Relaxed surfaces of MnAl (P-1)

Miller indices refer to the conventional cell with roughly a = 16.8 Å, b = 4.5 Å, c = 5.3 Å, alpha = 77.8°, beta = 97.4°, gamma = 84.1°. A slab's termination, or an adsorbate's site, needn't be the most stable one. Unless it was free, the lattice is the bulk crystal's, which may come from another functional.

A (100) slab (28 Al and 28 Mn atoms), relaxed in r2SCAN:
56
Lattice="6.2173 0 0 -1.2274 7.5861 0 0 0 29.5801" pbc="T T F"
Mn 1.986 1.104 7.119
Mn 4.481 4.897 7.119
Al 0.1 3.02 7.169
Al 2.595 6.813 7.169
Mn 4.433 1.571 8.28
Al 2.585 3.433 8.287
Mn 0.711 5.364 8.28
Al -1.138 7.226 8.287
Al 2.58 0.031 9.518
Mn 0.714 1.938 9.483
Al 5.075 3.824 9.518
Mn 3.209 5.731 9.483
Al 5.055 0.45 10.661
Mn 3.192 2.353 10.679
Al 1.332 4.243 10.661
Mn -0.53 6.146 10.679
Al 1.326 0.862 11.845
Al 3.821 4.655 11.845
Mn 5.683 2.753 11.861
Mn 1.961 6.546 11.861
Al 3.812 1.269 13.024
Mn 1.952 3.166 13.027
Al 0.09 5.062 13.024
Mn 4.447 6.959 13.027
Al 0.084 1.677 14.203
Mn 4.441 3.577 14.202
Al 2.579 5.47 14.203
Mn 0.718 7.37 14.202
Mn 4.431 0.189 15.378
Al 2.571 2.088 15.377
Mn 0.709 3.982 15.378
Al 5.066 5.881 15.377
Mn 0.702 0.599 16.553
Al 5.059 2.496 16.556
Mn 3.197 4.392 16.553
Al 1.337 6.289 16.556
Mn 3.189 1.013 17.719
Al 1.328 2.903 17.735
Mn -0.534 4.806 17.719
Al 3.823 6.696 17.735
Mn 5.68 1.413 18.902
Al 3.817 3.315 18.919
Mn 1.957 5.206 18.902
Al 0.095 7.108 18.919
Mn 1.94 1.828 20.097
Al 0.074 3.734 20.062
Mn 4.435 5.621 20.097
Al 2.569 7.527 20.062
Al 0.07 0.333 21.293
Mn 4.438 2.194 21.3
Al 2.565 4.126 21.293
Mn 0.716 5.987 21.3
Al 2.554 0.745 22.411
Al 5.049 4.538 22.411
Mn 0.668 2.662 22.462
Mn 3.163 6.455 22.462

A (10-1) slab (56 Al and 56 Mn atoms), relaxed in r2SCAN:
112
Lattice="9.0801 0 0 2.864 16.7561 0 0 0 27.0074" pbc="T T F"
Mn 5.284 5.633 7.223
Mn 9.824 5.633 7.223
Al 3.084 4.255 7.666
Al 7.625 4.255 7.666
Mn 0.825 3.033 8.242
Mn 5.365 3.033 8.242
Al 3.113 1.704 8.747
Al 7.653 1.704 8.747
Al 4.831 7.777 8.777
Al 9.371 7.777 8.777
Mn 2.583 6.423 9.165
Mn 7.123 6.423 9.165
Mn 0.861 0.459 9.347
Mn 5.401 0.459 9.347
Al 4.79 5.151 9.807
Al 9.33 5.151 9.807
Al 6 15.915 9.831
Al 10.54 15.915 9.831
Al 4.314 9.934 10.199
Al 8.854 9.934 10.199
Mn 2.53 3.861 10.306
Mn 7.07 3.861 10.306
Mn 3.735 14.648 10.414
Mn 8.275 14.648 10.414
Mn 2.096 8.656 10.621
Mn 6.636 8.656 10.621
Al 4.788 2.593 10.849
Al 9.328 2.593 10.849
Al 6.007 13.351 10.905
Al 10.547 13.351 10.905
Mn 4.293 7.284 11.288
Mn 8.833 7.284 11.288
Mn 2.533 1.332 11.423
Mn 7.073 1.332 11.423
Mn 3.759 12.127 11.559
Mn 8.299 12.127 11.559
Al 2.023 6.025 11.717
Al 6.563 6.025 11.717
Al 0.254 0.05 11.936
Al 4.794 0.05 11.936
Al 6.045 10.843 12.059
Al 10.585 10.843 12.059
Mn 4.24 4.717 12.339
Mn 8.78 4.717 12.339
Mn 5.4 15.55 12.503
Mn 9.94 15.55 12.503
Mn 3.75 9.56 12.714
Mn 8.29 9.56 12.714
Al 1.991 3.471 12.868
Al 6.531 3.471 12.868
Al 3.137 14.267 13.021
Al 7.677 14.267 13.021
Al 1.444 8.292 13.201
Al 5.984 8.292 13.201
Mn 4.263 2.193 13.439
Mn 8.803 2.193 13.439
Mn 5.434 12.999 13.569
Mn 9.974 12.999 13.569
Al 3.713 6.9 13.807
Al 8.253 6.9 13.807
Al 2.02 0.925 13.986
Al 6.561 0.925 13.986
Al 3.166 11.721 14.139
Al 7.706 11.721 14.139
Mn 1.407 5.632 14.294
Mn 5.947 5.632 14.294
Mn 7.161 16.398 14.504
Mn 11.701 16.398 14.504
Mn 5.458 10.475 14.668
Mn 9.998 10.475 14.668
Al 3.652 4.349 14.949
Al 8.192 4.349 14.949
Al 4.903 15.142 15.071
Al 9.443 15.142 15.071
Al 3.134 9.167 15.291
Al 7.674 9.167 15.291
Mn 1.398 3.065 15.448
Mn 5.938 3.065 15.448
Mn 2.625 13.86 15.584
Mn 7.165 13.86 15.584
Mn 5.404 7.908 15.719
Mn 9.944 7.908 15.719
Al 3.69 1.841 16.103
Al 8.23 1.841 16.103
Al 4.909 12.599 16.158
Al 9.449 12.599 16.158
Mn 3.061 6.536 16.386
Mn 7.601 6.536 16.386
Mn 1.422 0.544 16.594
Mn 5.962 0.544 16.594
Mn 2.627 11.331 16.702
Mn 7.167 11.331 16.702
Al 5.384 5.258 16.808
Al 9.924 5.258 16.808
Al 4.907 10.041 17.2
Al 9.447 10.041 17.2
Al 6.561 16.033 17.176
Al 11.101 16.033 17.176
Mn 4.296 14.733 17.661
Mn 8.836 14.733 17.661
Mn 2.574 8.769 17.842
Mn 7.114 8.769 17.842
Al 4.866 7.415 18.23
Al 9.406 7.415 18.23
Al 6.585 13.488 18.26
Al 11.125 13.488 18.26
Mn 4.332 12.159 18.765
Mn 8.872 12.159 18.765
Al 2.073 10.937 19.342
Al 6.613 10.937 19.342
Mn 4.413 9.559 19.784
Mn 8.953 9.559 19.784
